Relaxed structures from a DFT study of SiCl2F2 adsorbed on Ru/Si-terminated CsCl-type RuSi(110)

They can include metastable forms and reference structures, such as a clean host or a free molecule. Learned potentials proposed many of the starting structures, and made any amorphous part.

A slab (Cl2F2Ru32Si33), relaxed in rev-vdW-DF2 with the first 32 atoms held:
69
Lattice="10.1525 0 0 -3.3842 9.5719 0 0 0 25" pbc="T T F"
Ru 0.846 1.196 6
Si 3.384 1.196 6
Ru 5.922 1.196 6
Si 8.46 1.196 6
Si 0 3.59 6
Ru 2.538 3.59 6
Si 5.076 3.59 6
Ru 7.614 3.59 6
Ru -0.846 5.982 6
Si 1.692 5.982 6
Ru 4.23 5.982 6
Si 6.768 5.982 6
Si -1.692 8.375 6
Ru 0.846 8.375 6
Si 3.384 8.375 6
Ru 5.922 8.375 6
Si 0 0 8.072
Ru 2.538 0 8.072
Si 5.076 0 8.072
Ru 7.614 0 8.072
Ru -0.846 2.393 8.072
Si 1.692 2.393 8.072
Ru 4.23 2.393 8.072
Si 6.768 2.393 8.072
Si -1.692 4.786 8.072
Ru 0.846 4.786 8.072
Si 3.384 4.786 8.072
Ru 5.922 4.786 8.072
Ru -2.538 7.179 8.072
Si 0 7.179 8.072
Ru 2.538 7.179 8.072
Si 5.076 7.179 8.072
Ru 0.851 1.193 10.095
Ru 5.922 1.196 10.091
Ru 2.537 3.589 10.091
Ru 7.615 3.588 10.09
Ru -0.844 5.982 10.091
Ru 4.229 5.983 10.09
Ru 0.841 8.379 10.095
Ru 5.922 8.377 10.09
Si 3.384 1.197 10.186
Si 8.46 1.197 10.183
Si -0.001 3.59 10.184
Si 5.077 3.59 10.18
Si 1.692 5.982 10.184
Si 6.768 5.982 10.18
Si -1.692 8.375 10.185
Si 3.385 8.375 10.183
Ru 2.538 0 12.14
Ru 7.615 0.001 12.126
Ru -0.845 2.391 12.126
Ru 4.234 2.398 12.125
Ru 0.848 4.786 12.128
Ru 5.923 4.787 12.124
Ru 2.535 7.181 12.126
Ru 7.612 7.174 12.125
Si 5.083 0.004 12.256
Si 1.692 2.4 12.259
Si 6.772 2.396 12.278
Si 3.387 4.793 12.274
Si 8.46 4.782 12.277
Si -0.003 7.17 12.265
Si 5.074 7.177 12.277
Si 6.761 9.565 12.261
F 3.726 2.554 15.548
Cl -0.996 9.488 15.563
F 5.276 0.521 15.729
Si 3.889 1.12 16.202
Cl 3.892 1.303 18.213

A slab (Cl2F2Ru32Si33), relaxed in rev-vdW-DF2 with the first 32 atoms held:
69
Lattice="10.1525 0 0 -3.3842 9.5719 0 0 0 25" pbc="T T F"
Ru 0.846 1.196 6
Si 3.384 1.196 6
Ru 5.922 1.196 6
Si 8.46 1.196 6
Si 0 3.59 6
Ru 2.538 3.59 6
Si 5.076 3.59 6
Ru 7.614 3.59 6
Ru -0.846 5.982 6
Si 1.692 5.982 6
Ru 4.23 5.982 6
Si 6.768 5.982 6
Si -1.692 8.375 6
Ru 0.846 8.375 6
Si 3.384 8.375 6
Ru 5.922 8.375 6
Si 0 0 8.072
Ru 2.538 0 8.072
Si 5.076 0 8.072
Ru 7.614 0 8.072
Ru -0.846 2.393 8.072
Si 1.692 2.393 8.072
Ru 4.23 2.393 8.072
Si 6.768 2.393 8.072
Si -1.692 4.786 8.072
Ru 0.846 4.786 8.072
Si 3.384 4.786 8.072
Ru 5.922 4.786 8.072
Ru -2.538 7.179 8.072
Si 0 7.179 8.072
Ru 2.538 7.179 8.072
Si 5.076 7.179 8.072
Ru 0.848 1.195 10.09
Ru 5.926 1.193 10.095
Ru 2.54 3.589 10.09
Ru 7.612 3.59 10.09
Ru -0.847 5.985 10.09
Ru 4.226 5.986 10.095
Ru 0.851 8.373 10.095
Ru 5.917 8.378 10.095
Si 3.383 1.197 10.183
Si 8.46 1.197 10.183
Si 0 3.59 10.178
Si 5.077 3.59 10.183
Si 1.692 5.983 10.184
Si 6.769 5.982 10.184
Si -1.692 8.375 10.183
Si 3.385 8.375 10.189
Ru 7.616 0.004 12.139
Ru -0.842 2.398 12.122
Ru 4.233 2.393 12.126
Ru 0.843 4.781 12.122
Ru 5.92 4.787 12.127
Ru 2.535 7.176 12.139
Ru 7.612 7.181 12.127
Ru -0.844 9.569 12.126
Si 5.072 0.003 12.248
Si 0.01 0.009 12.262
Si 1.694 2.392 12.28
Si 6.773 2.405 12.267
Si 3.38 4.774 12.262
Si 8.458 4.788 12.28
Si -0.01 7.171 12.267
Si 5.08 7.176 12.256
Cl 7.848 0.105 15.575
Cl 2.505 6.956 15.575
F 4.899 0.162 15.738
Si 2.734 8.856 16.237
F 2.724 8.864 17.819

A slab (Cl2F2Ru32Si33), relaxed in rev-vdW-DF2 with the first 32 atoms held:
69
Lattice="10.1525 0 0 -3.3842 9.5719 0 0 0 25" pbc="T T F"
Ru 0.846 1.196 6
Si 3.384 1.196 6
Ru 5.922 1.196 6
Si 8.46 1.196 6
Si 0 3.59 6
Ru 2.538 3.59 6
Si 5.076 3.59 6
Ru 7.614 3.59 6
Ru -0.846 5.982 6
Si 1.692 5.982 6
Ru 4.23 5.982 6
Si 6.768 5.982 6
Si -1.692 8.375 6
Ru 0.846 8.375 6
Si 3.384 8.375 6
Ru 5.922 8.375 6
Si 0 0 8.072
Ru 2.538 0 8.072
Si 5.076 0 8.072
Ru 7.614 0 8.072
Ru -0.846 2.393 8.072
Si 1.692 2.393 8.072
Ru 4.23 2.393 8.072
Si 6.768 2.393 8.072
Si -1.692 4.786 8.072
Ru 0.846 4.786 8.072
Si 3.384 4.786 8.072
Ru 5.922 4.786 8.072
Ru -2.538 7.179 8.072
Si 0 7.179 8.072
Ru 2.538 7.179 8.072
Si 5.076 7.179 8.072
Ru 0.847 1.196 10.091
Ru 5.922 1.196 10.09
Ru 2.537 3.59 10.091
Ru 7.615 3.59 10.09
Ru -0.846 5.982 10.091
Ru 4.229 5.983 10.091
Ru 0.846 8.375 10.091
Ru 5.923 8.375 10.091
Si 3.384 1.197 10.183
Si 8.461 1.197 10.183
Si 0 3.589 10.183
Si 5.077 3.589 10.183
Si 1.691 5.983 10.184
Si 6.768 5.983 10.183
Si -1.692 8.376 10.184
Si 3.385 8.376 10.182
Ru 2.54 0.001 12.127
Ru 7.615 0.001 12.126
Ru -0.846 2.392 12.126
Ru 4.229 2.393 12.126
Ru 0.845 4.785 12.127
Ru 5.923 4.787 12.125
Ru -2.538 7.178 12.127
Ru 2.539 7.18 12.127
Si 0.001 -0.001 12.273
Si 5.078 0.004 12.271
Si 1.692 2.392 12.277
Si 6.768 2.393 12.275
Si 3.385 4.785 12.257
Si 8.458 4.783 12.273
Si -0.002 7.18 12.264
Si 5.078 7.18 12.276
F 2.214 7.292 15.498
F 0.754 5.184 15.55
Cl 3.639 4.758 16.03
Si 1.988 5.906 16.235
Cl 1.551 6.259 18.176

A slab (Cl2F2Ru32Si33), relaxed in rev-vdW-DF2 with the first 32 atoms held:
69
Lattice="10.1525 0 0 -3.3842 9.5719 0 0 0 25" pbc="T T F"
Ru 0.846 1.196 6
Si 3.384 1.196 6
Ru 5.922 1.196 6
Si 8.46 1.196 6
Si 0 3.59 6
Ru 2.538 3.59 6
Si 5.076 3.59 6
Ru 7.614 3.59 6
Ru -0.846 5.982 6
Si 1.692 5.982 6
Ru 4.23 5.982 6
Si 6.768 5.982 6
Si -1.692 8.375 6
Ru 0.846 8.375 6
Si 3.384 8.375 6
Ru 5.922 8.375 6
Si 0 0 8.072
Ru 2.538 0 8.072
Si 5.076 0 8.072
Ru 7.614 0 8.072
Ru -0.846 2.393 8.072
Si 1.692 2.393 8.072
Ru 4.23 2.393 8.072
Si 6.768 2.393 8.072
Si -1.692 4.786 8.072
Ru 0.846 4.786 8.072
Si 3.384 4.786 8.072
Ru 5.922 4.786 8.072
Ru -2.538 7.179 8.072
Si 0 7.179 8.072
Ru 2.538 7.179 8.072
Si 5.076 7.179 8.072
Ru 0.849 1.196 10.09
Ru 5.92 1.197 10.09
Ru 2.534 3.593 10.095
Ru 7.613 3.591 10.09
Ru -0.841 5.98 10.095
Ru 4.225 5.985 10.095
Ru 0.85 8.372 10.095
Ru 5.924 8.373 10.09
Si 3.385 1.196 10.183
Si 8.46 1.196 10.178
Si 0 3.589 10.183
Si 5.077 3.589 10.184
Si 1.692 5.982 10.189
Si 6.769 5.982 10.183
Si -1.693 8.376 10.184
Si 3.384 8.376 10.183
Ru 2.541 -0.001 12.126
Ru 7.618 0.005 12.122
Ru 4.227 2.394 12.127
Ru 9.303 2.388 12.122
Ru 0.843 4.783 12.139
Ru 5.92 4.788 12.127
Ru -2.537 7.176 12.126
Ru 2.54 7.183 12.139
Si -0.004 7.182 12.248
Si 5.081 0.012 12.267
Si 1.688 2.38 12.262
Si 6.766 2.395 12.28
Si 3.388 4.783 12.256
Si 8.451 4.778 12.268
Si 5.086 7.187 12.262
Si -3.382 9.57 12.28
Cl 0.834 4.536 15.575
Cl 2.752 7.284 15.574
F -0.197 7.299 15.745
Si 1.037 6.438 16.24
F 1.03 6.444 17.821
